Relaxed point defects in TiGeSi (C2/c)

Each is one defect in a periodic cell, named by the atoms that it adds and removes. Nearby atoms may have rearranged, and its site needn't be the most stable one. Unless it was free, the lattice is the bulk crystal's, which may come from another functional.

One interstitial Ga atom (GaGe24Si24Ti24), relaxed in r2SCAN with the lattice free:
73
Lattice="2.5116 8.5206 4.3171 2.4909 -8.517 4.322 14.8941 0.0182 -0.021" pbc="T T T"
Si 7.016 -0.612 0.875
Ge 9.394 -1.801 1.089
Ge 4.349 -1.71 1.12
Ge 14.236 -1.745 1.067
Si 1.851 -0.313 1.102
Si 11.79 -0.306 1.091
Ti 9.309 1.039 1.084
Ti 4.325 1.073 1.115
Ti 14.266 1.051 1.075
Si 6.541 0.79 2.599
Ge 2.834 1.945 3.14
Ti 10.575 -5.3 3.242
Ti 15.495 -5.31 3.242
Si 3.097 -3.951 3.243
Si 13.034 -3.946 3.243
Ge 15.472 -2.503 3.216
Ti 8.152 -1.073 3.236
Ti 13.037 -1.041 3.243
Si 10.599 0.284 3.249
Si 15.494 0.283 3.233
Ge 13.043 1.773 3.242
Ti 15.491 3.247 3.225
Si 8.093 4.626 3.249
Si 13.045 4.556 3.243
Ge 10.604 6.018 3.247
Ge 15.487 6.005 3.244
Ge 5.597 6.057 3.248
Ti 5.589 -5.289 3.257
Si 8.074 -3.918 3.267
Ge 5.581 -2.495 3.26
Ge 10.592 -2.494 3.272
Ti 2.999 -1.143 3.266
Ti 5.612 3.273 3.251
Ti 10.607 3.258 3.254
Si 3.108 4.606 3.258
Ge 8.39 1.968 3.367
Ga 4.686 0.683 3.894
Ge 4.236 -6.009 5.305
Ge 14.275 -6.031 5.41
Ge 9.326 -5.848 5.351
Si 6.81 -4.551 5.414
Si 16.735 -4.562 5.38
Si 11.836 -4.534 5.401
Ti 4.329 -3.256 5.41
Ti 9.324 -3.172 5.422
Ti 14.275 -3.222 5.402
Ge 16.661 -1.813 5.405
Ge 6.819 -1.699 5.387
Ge 11.838 -1.746 5.419
Si 9.339 -0.3 5.405
Si 14.287 -0.3 5.393
Ti 16.758 1.042 5.405
Ti 6.914 1.089 5.371
Ti 11.82 1.051 5.407
Ge 14.303 2.489 5.394
Si 6.872 3.973 5.419
Si 11.845 3.968 5.426
Si 16.746 3.978 5.404
Ti 4.366 5.341 5.404
Ti 9.353 5.292 5.418
Ti 14.301 5.302 5.408
Ge 9.456 2.538 5.524
Ge 4.36 2.655 5.454
Si 4.105 -0.666 5.666
Ti 10.553 -1.057 7.54
Si 13.098 0.363 7.529
Ge 5.566 1.679 7.505
Ti 5.631 -1.074 7.611
Ti 15.535 -1.033 7.567
Si 8.098 0.351 7.573
Si 17.98 0.38 7.6
Ge 10.63 1.699 7.623
Ge 15.539 1.771 7.564
